Relaxed point defects in MgZn2S3 (Imm2)

Each is one defect in a periodic cell, named by the atoms that it adds and removes. Nearby atoms may have rearranged, and its site needn't be the most stable one. Unless it was free, the lattice is the bulk crystal's, which may come from another functional.

Mg in place of one S atom (Mg9S23Zn16, charge +2), loosely relaxed in r2SCAN:
48
Lattice="7.7376 0 -5.4881 -7.7376 0 -5.4881 0 11.6307 0" pbc="T T T"
Mg -0.005 0.219 -10.841
S 0.001 5.675 -9.709
S 0.002 9.69 -9.591
Mg 0.005 3.324 -8.6
Mg -2.002 5.89 -8.294
Mg 2.006 5.893 -8.299
Zn -1.938 9.614 -8.29
Zn 1.941 9.615 -8.291
Zn -2.299 1.793 -8.165
Zn 2.35 1.798 -8.122
S -1.928 11.56 -6.976
S 1.933 11.557 -6.969
S -1.897 3.772 -6.943
S 1.891 3.777 -6.941
S -5.799 7.781 -6.81
S -1.92 7.801 -6.843
S 1.922 7.801 -6.844
S 5.797 7.785 -6.809
Zn 3.921 3.846 -5.499
Zn -3.919 3.851 -5.503
Zn -3.846 7.776 -5.517
Zn 0.001 7.766 -5.509
Zn 3.845 7.77 -5.514
Mg -3.879 11.509 -5.524
Mg 3.882 11.502 -5.514
Mg -0.001 11.574 -5.493
Zn -0.011 3.83 -5.43
S -3.829 5.787 -4.274
S 0.003 5.793 -4.252
S 3.832 5.781 -4.269
S -3.773 1.941 -4.192
S 3.775 1.936 -4.188
S 0 1.951 -4.12
S -3.833 9.587 -4.054
S -0.001 9.602 -4.075
S 3.832 9.58 -4.048
Zn -1.894 1.878 -2.772
Zn 1.896 1.877 -2.771
Mg -1.919 5.836 -2.789
Mg 1.922 5.826 -2.784
Zn -1.898 9.67 -2.708
Zn 1.893 9.669 -2.704
S -1.891 0.007 -1.415
S 1.886 0.007 -1.412
S -1.973 3.786 -1.427
S 1.965 3.778 -1.416
Zn -0.009 3.805 -0.257
Zn -0.001 7.874 -0.061

Mg in place of one S atom (Mg9S23Zn16, charge +4), loosely relaxed in r2SCAN:
48
Lattice="7.7376 0 -5.4881 -7.7376 0 -5.4881 0 11.6307 0" pbc="T T T"
S 0.004 5.626 -9.645
S 0 9.53 -9.541
Mg 0.001 3.647 -8.301
Zn -1.96 9.624 -8.271
Zn 1.96 9.624 -8.272
Mg -2.079 5.963 -8.249
Mg 2.086 5.963 -8.247
Zn -2.611 1.825 -7.918
Zn 2.611 1.826 -7.918
S -1.912 11.581 -6.984
S 1.918 11.58 -6.983
S -1.908 3.791 -6.915
S 1.908 3.792 -6.914
S -5.819 7.772 -6.827
S -1.922 7.837 -6.805
S 1.922 7.838 -6.805
S 5.817 7.772 -6.827
Zn -3.875 7.784 -5.553
Zn 3.873 7.781 -5.551
Zn -0.001 7.79 -5.489
Mg -3.85 11.472 -5.49
Mg 3.854 11.473 -5.487
Mg 0.003 11.554 -5.494
Zn -4.006 3.868 -5.413
Zn 4 3.869 -5.417
Zn -0.003 3.848 -5.31
S -3.848 5.812 -4.294
S 3.853 5.81 -4.292
S -3.771 1.941 -4.19
S 3.771 1.944 -4.19
S 0.001 5.818 -4.23
S 0 1.927 -4.126
S -3.873 9.552 -4.07
S 0.001 9.611 -4.058
S 3.876 9.551 -4.071
Zn -1.856 1.873 -2.792
Zn 1.856 1.873 -2.793
Mg -1.953 5.856 -2.83
Mg 1.957 5.856 -2.83
Zn -1.949 9.623 -2.79
Zn 1.951 9.622 -2.791
S -1.993 11.604 -1.497
S 1.997 11.602 -1.498
S -1.983 3.786 -1.439
S 1.982 3.786 -1.44
Zn 0 4.307 -0.558
Mg 0.004 11.062 -0.378
Zn -0.001 7.789 -0.069

Mg in place of one S atom (Mg9S23Zn16, charge -2), relaxed in r2SCAN:
48
Lattice="7.7376 0 -5.4881 -7.7376 0 -5.4881 0 11.6307 0" pbc="T T T"
Zn -0.012 7.948 -10.954
Zn 0.027 3.732 -10.902
Mg 0.003 0.554 -10.522
S -0.004 5.99 -9.755
S -0.005 9.76 -9.541
Zn -1.957 1.158 -8.769
Zn 1.979 1.154 -8.816
Mg 0.007 2.826 -8.557
Mg -1.919 5.819 -8.307
Mg 1.916 5.817 -8.307
Zn -1.885 9.644 -8.171
Zn 1.869 9.651 -8.168
S -1.808 3.807 -6.942
S 1.819 3.805 -6.939
S -5.732 3.916 -6.868
S 5.763 3.914 -6.858
S -1.94 7.753 -6.8
S 1.926 7.757 -6.803
S -5.794 7.907 -6.817
S 5.781 7.907 -6.821
S 2.002 11.488 -6.761
S -2.031 11.467 -6.749
Zn -3.789 3.823 -5.581
Zn 3.805 3.826 -5.586
Mg 3.984 0.017 -5.454
Zn 0.004 3.96 -5.466
Zn -3.876 7.82 -5.461
Zn -0.007 7.787 -5.474
Zn 3.861 7.818 -5.468
Mg -4.016 0.016 -5.447
Mg -0.011 0.03 -5.445
S -3.851 5.816 -4.254
S 3.853 5.817 -4.26
S -3.667 2.027 -4.123
S 3.699 2.029 -4.126
S 0.008 2.069 -4.093
S 0.001 5.876 -4.144
S -0.006 9.644 -4.053
S 3.894 9.649 -4.014
S -3.908 9.651 -4.004
Zn -1.865 2.018 -2.707
Zn 1.891 2.015 -2.721
Mg -1.969 5.894 -2.732
Mg 1.973 5.9 -2.735
Zn -1.929 9.809 -2.71
Zn 1.921 9.803 -2.715
S -1.807 0.096 -1.395
S 1.798 0.093 -1.413

Mg in place of one S atom (Mg9S23Zn16, charge -4), relaxed in r2SCAN:
48
Lattice="7.7376 0 -5.4881 -7.7376 0 -5.4881 0 11.6307 0" pbc="T T T"
Zn -0.054 2.621 -10.886
Zn 0.019 7.616 -10.921
S -0.026 5.718 -9.581
S 0.054 9.476 -9.584
Zn -1.286 1.171 -9.056
Zn 1.262 1.191 -9.002
Mg -0.068 3.386 -8.282
Zn -1.838 10.003 -8.265
Mg -1.959 6.004 -8.184
Mg 1.936 5.964 -8.214
Zn 1.901 9.834 -8.163
S 5.719 3.872 -6.852
S -5.762 3.882 -6.826
S -5.794 7.823 -6.837
S 5.826 7.831 -6.829
S 1.945 7.893 -6.774
S -1.934 7.974 -6.812
S -1.878 4.101 -6.699
S 1.832 4.061 -6.738
S -2.024 11.622 -6.66
S 2.078 11.596 -6.72
Mg 0.038 0.109 -5.477
Zn -3.886 3.836 -5.497
Zn 3.84 3.848 -5.522
Zn -3.864 7.824 -5.502
Zn -0.018 7.829 -5.496
Zn 3.902 7.816 -5.489
Mg -4.078 0.104 -5.384
Mg 4.129 0.123 -5.376
Zn -0.009 4.05 -5.316
S -3.892 5.891 -4.208
S 3.894 5.881 -4.209
S -0.002 5.988 -4.058
S -3.948 9.633 -4.069
S 3.959 9.639 -4.078
S 0.019 9.66 -4.095
S -3.909 2.089 -4.036
S -0.011 2.111 -4.047
S 3.845 2.116 -4.048
Zn -1.964 9.668 -2.852
Zn -1.995 2.025 -2.775
Zn 1.961 2.043 -2.754
Zn 1.988 9.663 -2.838
Mg -2.001 5.818 -2.709
Mg 2 5.811 -2.713
S -1.912 11.58 -1.634
S 1.946 11.581 -1.621
Mg 0.015 11.591 -0.046

Mg in place of one S atom (Mg9S23Zn16, charge +3, atomic moments summing to 0.3 μB), relaxed in r2SCAN:
48
Lattice="7.7376 0 -5.4881 -7.7376 0 -5.4881 0 11.6307 0" pbc="T T T"
S 0.003 5.689 -9.648
S 0.001 9.576 -9.547
Mg 0 3.447 -8.51
Mg -2.042 5.93 -8.258
Mg 2.048 5.93 -8.257
Zn -1.963 9.62 -8.272
Zn 1.965 9.619 -8.272
Zn -2.452 1.834 -8.025
Zn 2.453 1.831 -8.026
S -1.918 11.573 -6.98
S 1.924 11.572 -6.978
S -1.892 3.8 -6.921
S 1.892 3.799 -6.924
S -5.814 7.769 -6.824
S -1.927 7.824 -6.814
S 1.925 7.824 -6.813
S 5.812 7.771 -6.824
Zn -3.943 3.868 -5.457
Zn 3.943 3.866 -5.458
Zn -3.871 7.775 -5.536
Zn -0.002 7.774 -5.497
Zn 3.868 7.771 -5.536
Mg -3.855 11.499 -5.5
Mg 3.86 11.496 -5.497
Mg 0.003 11.57 -5.495
Zn -0.001 3.845 -5.386
S -3.84 5.802 -4.275
S 3.845 5.8 -4.273
S -3.772 1.949 -4.184
S 3.773 1.947 -4.183
S 0.003 5.804 -4.239
S 0.001 1.946 -4.123
S -3.851 9.569 -4.067
S 0 9.607 -4.075
S 3.852 9.564 -4.066
Zn -1.871 1.887 -2.783
Zn 1.872 1.887 -2.782
Mg -1.933 5.835 -2.807
Mg 1.938 5.832 -2.805
Zn -1.918 9.629 -2.76
Zn 1.917 9.628 -2.76
S -1.96 11.612 -1.476
S 1.964 11.611 -1.476
S -1.976 3.785 -1.416
S 1.977 3.781 -1.413
Zn -0.001 4.124 -0.388
Mg 0.002 11.346 -0.177
Zn -0.002 7.812 -0.067

Mg in place of one S atom (Mg9S23Zn16, charge -3, atomic moments summing to 0.4 μB), relaxed in r2SCAN:
48
Lattice="7.7376 0 -5.4881 -7.7376 0 -5.4881 0 11.6307 0" pbc="T T T"
Zn 0.009 3.484 -10.952
Zn -0.006 7.85 -10.908
Mg 0.001 0.518 -10.64
S -0.012 5.855 -9.748
S 0.008 9.681 -9.529
Zn -1.796 0.98 -8.766
Zn 1.814 0.998 -8.786
Mg -0.006 2.846 -8.463
Mg -1.918 5.848 -8.286
Mg 1.91 5.851 -8.297
Zn -1.901 9.69 -8.18
Zn 1.899 9.686 -8.166
S -5.738 3.919 -6.883
S -1.834 3.899 -6.876
S 1.832 3.901 -6.882
S 5.745 3.919 -6.879
S -1.935 7.782 -6.805
S 1.925 7.777 -6.803
S -5.805 7.899 -6.817
S 5.801 7.903 -6.822
S -2.094 11.445 -6.67
S 2.096 11.462 -6.684
Zn -3.808 3.848 -5.569
Zn 3.81 3.859 -5.571
Mg 0.002 0.086 -5.513
Zn -3.876 7.827 -5.48
Zn -0.007 7.813 -5.479
Zn 3.871 7.823 -5.485
Mg -4.124 0.059 -5.376
Mg 4.123 0.066 -5.372
Zn 0.001 4.016 -5.45
S -3.869 5.851 -4.247
S 3.873 5.854 -4.244
S -3.776 2.09 -4.087
S 0.002 2.102 -4.118
S 3.784 2.101 -4.09
S -0.001 5.921 -4.119
S -0.001 9.674 -4.095
S -3.899 9.627 -4.015
S 3.888 9.625 -4.022
Zn -1.911 2.039 -2.777
Zn 1.919 2.04 -2.785
Zn -1.92 9.793 -2.756
Zn 1.914 9.786 -2.751
Mg -1.984 5.899 -2.731
Mg 1.983 5.902 -2.733
S -1.808 0.091 -1.499
S 1.814 0.091 -1.507

Zn in place of one S atom (Mg8S23Zn17, charge +4), relaxed in r2SCAN:
48
Lattice="7.7376 0 -5.4881 -7.7376 0 -5.4881 0 11.6307 0" pbc="T T T"
S 0.007 5.641 -9.643
S -0.001 9.558 -9.551
Mg -2.108 5.961 -8.27
Mg 2.12 5.966 -8.27
Zn -1.967 9.619 -8.284
Zn 1.964 9.619 -8.283
Zn 0.008 3.974 -8.095
Zn -2.51 1.822 -7.958
Zn 2.513 1.823 -7.96
S -1.914 11.562 -6.988
S 1.919 11.563 -6.988
S -1.907 3.786 -6.926
S 1.921 3.789 -6.922
S -5.81 7.758 -6.838
S -1.924 7.827 -6.825
S 1.918 7.828 -6.822
S 5.803 7.758 -6.841
Zn -3.867 7.785 -5.561
Zn 3.861 7.785 -5.558
Zn -0.005 7.772 -5.511
Mg -3.847 11.468 -5.505
Mg 0.002 11.537 -5.512
Mg 3.853 11.471 -5.503
Zn 4.097 3.847 -5.355
Zn -4.111 3.846 -5.344
Zn -0.001 3.809 -5.294
S -3.82 5.805 -4.307
S 3.828 5.805 -4.303
S -3.786 1.92 -4.18
S 3.79 1.923 -4.176
S 0.003 5.799 -4.25
S 0 1.898 -4.121
S -3.868 9.547 -4.079
S 3.866 9.549 -4.078
S -0.001 9.588 -4.078
Zn -1.868 1.858 -2.794
Zn 1.869 1.86 -2.795
Mg -1.932 5.83 -2.827
Mg 1.939 5.832 -2.826
Zn -1.939 9.613 -2.8
Zn 1.935 9.612 -2.799
S -1.988 11.587 -1.502
S 1.993 11.589 -1.504
S -1.966 3.768 -1.436
S 1.968 3.769 -1.436
Zn 0.001 4.242 -0.486
Mg 0.004 11.166 -0.325
Zn -0.005 7.894 -0.138

Zn in place of one S atom (Mg8S23Zn17, charge -2), relaxed in r2SCAN:
48
Lattice="7.7376 0 -5.4881 -7.7376 0 -5.4881 0 11.6307 0" pbc="T T T"
Zn 0.012 4.109 -10.93
Mg 0.004 0.289 -10.524
S 0 6.139 -9.716
S -0.001 9.726 -9.463
Zn -0.018 2.498 -9.32
Zn -1.972 1.484 -8.551
Zn 1.965 1.506 -8.571
Mg -1.893 5.706 -8.282
Mg 1.897 5.703 -8.283
Zn -1.934 9.61 -8.142
Zn 1.927 9.614 -8.139
S -1.887 3.709 -6.909
S 1.906 3.704 -6.909
S -5.756 3.954 -6.85
S 5.772 3.955 -6.849
S -1.95 7.711 -6.797
S 1.942 7.713 -6.797
S -5.801 7.914 -6.84
S 5.794 7.915 -6.841
S -2.04 11.483 -6.794
S 2.027 11.496 -6.806
Zn 0.009 3.845 -5.555
Mg -0.003 0.038 -5.501
Zn -3.792 3.837 -5.545
Zn 3.806 3.841 -5.541
Zn -3.886 7.803 -5.467
Zn -0.005 7.76 -5.476
Zn 3.878 7.801 -5.469
Mg -3.98 0.031 -5.404
Mg 3.966 0.033 -5.415
S -3.88 5.825 -4.234
S 0.002 5.808 -4.202
S 3.886 5.827 -4.233
S -3.677 2.017 -4.065
S 0.001 2.024 -4.073
S 3.684 2.019 -4.068
S -0.001 9.655 -4.081
S -3.889 9.643 -4.016
S 3.882 9.645 -4.022
Mg -1.958 5.898 -2.773
Mg 1.962 5.899 -2.773
Zn -1.85 2.032 -2.666
Zn 1.855 2.031 -2.672
Zn -1.917 9.821 -2.717
Zn 1.915 9.818 -2.718
S -1.819 0.085 -1.354
S 1.818 0.084 -1.359
Zn -0.006 8.014 -0.024

Zn in place of one S atom (Mg8S23Zn17, charge -4), relaxed in r2SCAN:
48
Lattice="7.7376 0 -5.4881 -7.7376 0 -5.4881 0 11.6307 0" pbc="T T T"
Mg 0.012 0.698 -10.584
S -0.008 6.028 -9.934
S 0.014 9.834 -9.566
Zn -0.052 2.855 -9.03
Zn -1.806 1.432 -8.53
Zn 1.784 1.571 -8.432
Mg -1.719 5.441 -8.351
Mg 1.708 5.463 -8.348
Zn -1.878 9.561 -8.212
Zn 1.887 9.57 -8.201
S -1.916 7.622 -6.888
S 1.916 7.633 -6.882
S -2.046 11.406 -6.794
S 2.049 11.424 -6.803
S 2.027 3.752 -6.661
S -2.015 3.773 -6.634
Zn -3.864 7.754 -5.551
Zn 3.87 7.755 -5.555
Mg 0.005 0.026 -5.543
Mg 4.027 0.026 -5.451
Zn 0.005 3.833 -5.541
Zn -0.002 7.735 -5.535
Mg -4.018 0.021 -5.438
Zn -3.905 3.864 -5.388
Zn 3.931 3.865 -5.408
S 0.007 5.835 -4.18
S -3.985 5.876 -4.168
S 3.982 5.869 -4.18
S 0 1.98 -4.08
S -3.921 9.6 -4.091
S 0.006 9.625 -4.135
S 3.919 9.606 -4.096
S -3.816 1.958 -4.029
S 3.781 1.967 -4.048
Mg -1.992 5.896 -2.804
Mg 1.999 5.902 -2.801
Zn -1.949 9.792 -2.802
Zn 1.954 9.797 -2.791
Zn -1.919 1.971 -2.739
Zn 1.91 1.984 -2.73
S -1.821 0.03 -1.451
S -2.034 3.922 -1.473
S 2.055 3.934 -1.464
S 1.836 0.038 -1.442
S -1.949 7.912 -1.413
S 1.953 7.915 -1.409
Zn 0.013 3.48 -0.259
Zn 0.001 8.016 -0.004

Zn in place of one S atom (Mg8S23Zn17, charge -3, atomic moments summing to 0.4 μB), relaxed in r2SCAN:
48
Lattice="7.7376 0 -5.4881 -7.7376 0 -5.4881 0 11.6307 0" pbc="T T T"
Mg -0.01 0.394 -10.627
S 0.001 6.009 -9.795
S 0.011 9.734 -9.523
Zn -0.022 2.491 -9.215
Zn -1.908 1.337 -8.587
Zn 1.894 1.442 -8.51
Mg -1.849 5.651 -8.291
Mg 1.863 5.656 -8.298
Zn -1.9 9.597 -8.178
Zn 1.908 9.601 -8.171
S -5.75 3.928 -6.892
S -1.94 3.753 -6.821
S 1.962 3.755 -6.821
S -1.923 7.684 -6.835
S 1.936 7.686 -6.836
S -2.067 11.423 -6.766
S 2.07 11.432 -6.771
Zn 0.007 3.842 -5.583
Mg 0.003 0.039 -5.545
Zn -3.832 3.851 -5.509
Zn 3.844 3.867 -5.496
Zn 0.008 7.744 -5.499
Zn -3.879 7.782 -5.524
Zn 3.888 7.787 -5.521
Zn -7.73 7.951 -5.487
Mg -4.039 0.026 -5.41
Mg 4.043 0.038 -5.414
S -3.909 5.85 -4.23
S 0.008 5.812 -4.203
S 3.923 5.857 -4.218
S -3.751 2.004 -4.067
S -0.006 2.01 -4.102
S 3.723 2.015 -4.068
S -3.918 9.607 -4.06
S 0.007 9.637 -4.123
S 3.917 9.616 -4.061
Mg -1.967 5.883 -2.8
Mg 1.975 5.876 -2.792
Zn -1.934 9.772 -2.789
Zn 1.938 9.778 -2.777
Zn -1.89 2 -2.733
Zn 1.869 2.005 -2.72
S -1.829 0.035 -1.462
S 1.828 0.039 -1.445
S -2.002 3.929 -1.423
S -1.926 7.89 -1.383
S 1.937 7.889 -1.385
Zn -0.02 3.844 -0.062

One interstitial Zn atom (Mg16S48Zn33, charge +2), relaxed in r2SCAN:
97
Lattice="7.7376 0 -10.9762 7.7376 0 10.9762 7.7376 -11.6307 0" pbc="T T T"
S 11.608 -5.816 -9.716
Zn 13.415 -9.527 -8.26
Zn 9.806 -2.099 -8.256
Zn 7.739 0 -8.285
S 17.379 -11.629 -6.96
S 5.836 -0.001 -6.961
S 13.547 -7.771 -6.822
S 9.669 -3.86 -6.822
Zn 11.588 -7.762 -5.51
Zn 15.486 -7.746 -5.492
Zn 7.731 -3.885 -5.492
Zn 11.628 -3.871 -5.51
Mg 7.738 0 -5.305
S 7.737 -5.833 -4.226
S 11.608 -5.817 -4.231
S 15.478 -5.799 -4.226
S 11.631 -9.623 -4.104
S 15.479 -9.589 -4.066
S 7.736 -2.042 -4.065
S 11.585 -2.009 -4.104
Zn 9.677 -9.668 -2.809
Mg 9.677 -5.818 -2.78
Mg 13.539 -5.814 -2.78
Zn 13.54 -1.965 -2.81
Zn 13.543 -9.657 -2.741
Zn 17.418 -9.656 -2.742
Zn 5.796 -1.976 -2.742
Zn 9.672 -1.975 -2.74
S 1.987 -0.002 -1.541
S 5.816 -0.001 -1.5
S 9.662 0.001 -1.499
S 13.491 0.001 -1.542
S 9.691 -7.827 -1.362
S 13.524 -3.805 -1.362
S 13.546 -7.793 -1.348
S 17.406 -7.796 -1.344
S 5.809 -3.836 -1.344
S 9.669 -3.839 -1.347
Zn 7.743 -7.642 -0.149
Zn 15.473 -3.989 -0.149
Mg 3.889 0 -0.05
Zn 11.625 -7.756 -0.027
Zn 15.473 -7.776 -0.02
Zn 19.328 -7.758 -0.026
Zn 3.887 -3.874 -0.025
Zn 7.742 -3.855 -0.02
Zn 11.59 -3.874 -0.027
Mg 7.739 0 -0.03
Mg 11.589 -0.001 -0.05
S 7.738 -5.827 1.264
S 11.608 -5.815 1.257
S 15.478 -5.804 1.264
S 7.736 -9.693 1.394
S 11.638 -9.64 1.369
S 15.472 -9.638 1.385
S 19.312 -9.642 1.371
S 3.905 -1.99 1.371
S 7.744 -1.993 1.385
S 11.579 -1.991 1.37
S 15.481 -1.938 1.396
Zn 13.562 -9.666 2.726
Zn 17.383 -9.674 2.725
Zn 9.798 -9.531 2.712
Mg 5.798 -5.787 2.716
Mg 9.679 -5.789 2.711
Mg 13.536 -5.843 2.711
Mg 17.418 -5.844 2.717
Zn 13.421 -2.102 2.713
Zn 5.834 -1.958 2.725
Zn 9.654 -1.967 2.727
S 13.526 -11.628 3.993
S 9.689 -0.004 3.992
S 9.677 -7.771 4.15
S 13.543 -7.815 4.135
S 17.406 -7.822 4.136
S 5.809 -3.81 4.136
S 9.672 -3.817 4.135
S 13.539 -3.861 4.15
Mg 7.739 0 5.444
Mg 19.289 -11.629 5.518
Zn 11.629 -7.753 5.47
Zn 15.472 -7.779 5.463
Zn 7.743 -3.853 5.464
Zn 11.586 -3.878 5.47
Mg 3.928 -0.002 5.52
S 11.608 -5.815 6.753
S 11.584 -9.622 6.867
S 15.472 -9.642 6.867
S 7.743 -1.99 6.867
S 11.631 -2.009 6.866
Zn 13.528 -9.663 8.167
Mg 9.675 -5.815 8.203
Mg 13.541 -5.816 8.203
Zn 9.687 -1.97 8.167
S 13.526 -7.826 9.618
S 9.689 -3.806 9.618
Mg 7.739 -0.001 10.73

One Zn vacancy (Mg16S48Zn31, charge -2), relaxed in r2SCAN:
95
Lattice="7.7376 0 -10.9762 7.7376 0 10.9762 7.7376 -11.6307 0" pbc="T T T"
S 11.598 -5.81 -9.693
Zn 13.623 -9.676 -8.275
Mg 9.679 -5.813 -8.236
Zn 9.661 -1.945 -8.246
S 5.794 -0.005 -6.939
S 9.679 -0.009 -6.94
S 13.53 -7.798 -6.834
S 9.667 -3.812 -6.828
Mg 15.475 -11.626 -5.502
Zn 11.622 -7.757 -5.488
Zn 15.474 -7.759 -5.53
Zn 7.739 -3.863 -5.479
Zn 11.611 -3.846 -5.493
S 7.737 -5.802 -4.189
S 11.593 -5.794 -4.206
S 15.474 -5.81 -4.211
S 11.621 -9.638 -4.097
S 15.479 -9.622 -4.097
S 7.736 -1.987 -4.075
S 11.614 -1.987 -4.069
Zn 13.546 -9.655 -2.761
Zn 17.414 -9.656 -2.757
Mg 13.531 -5.817 -2.753
Zn 9.692 -9.591 -2.704
Mg 5.806 -5.869 -2.691
Mg 9.666 -5.868 -2.689
Zn 5.797 -1.955 -2.736
Zn 9.673 -1.954 -2.734
Zn 13.549 -1.941 -2.727
S 9.663 -11.621 -1.471
S 13.531 -11.613 -1.463
S 17.417 -11.614 -1.461
S 21.283 -11.616 -1.472
S 9.649 -7.808 -1.311
S 13.555 -7.805 -1.337
S 17.398 -7.804 -1.334
S 5.817 -3.805 -1.336
S 9.664 -3.805 -1.336
S 13.536 -3.821 -1.332
Zn 11.542 -7.77 -0.063
Zn 19.412 -7.765 -0.058
Mg 11.586 -11.596 -0.001
Mg 15.473 -11.595 -0.011
Mg 19.362 -11.597 0.001
Mg 7.735 -11.521 0.026
Zn 15.475 -7.761 -0.01
Zn 3.892 -3.864 -0.004
Zn 11.588 -3.869 0
Zn 15.48 -3.847 -0.007
Zn 7.742 -3.899 0.072
S 7.736 -5.821 1.244
S 11.613 -5.817 1.283
S 15.475 -5.803 1.286
S 7.736 -9.583 1.399
S 11.6 -9.617 1.423
S 15.472 -9.614 1.421
S 19.346 -9.615 1.423
S 3.866 -1.982 1.4
S 11.606 -1.984 1.401
S 15.476 -1.975 1.384
S 7.734 -1.941 1.405
Zn 9.587 -9.68 2.7
Zn 13.521 -9.663 2.74
Zn 17.424 -9.661 2.739
Mg 5.866 -5.815 2.674
Mg 9.607 -5.816 2.673
Mg 13.532 -5.812 2.739
Zn 5.803 -1.954 2.735
Zn 9.663 -1.957 2.735
Zn 13.551 -1.936 2.728
S 13.543 -11.626 4.029
S 17.402 -11.627 4.028
S 9.68 -7.799 4.14
S 5.797 -3.818 4.148
S 9.686 -3.819 4.148
S 13.549 -3.807 4.144
S 13.542 -7.8 4.16
S 17.407 -7.8 4.163
Mg 15.473 -11.609 5.497
Mg 19.34 -11.628 5.482
Zn 11.588 -7.765 5.484
Zn 15.474 -7.765 5.513
Zn 7.744 -3.856 5.466
Zn 11.613 -3.85 5.483
Mg 3.868 0.001 5.483
S 11.618 -5.8 6.766
S 11.594 -9.641 6.88
S 15.48 -9.631 6.907
S 7.737 -1.992 6.89
S 11.599 -1.987 6.903
Mg 9.681 -5.819 8.221
Zn 9.664 -1.943 8.248
Zn 13.53 -9.588 8.265
S 9.678 -3.822 9.641
S 13.563 -7.809 9.662
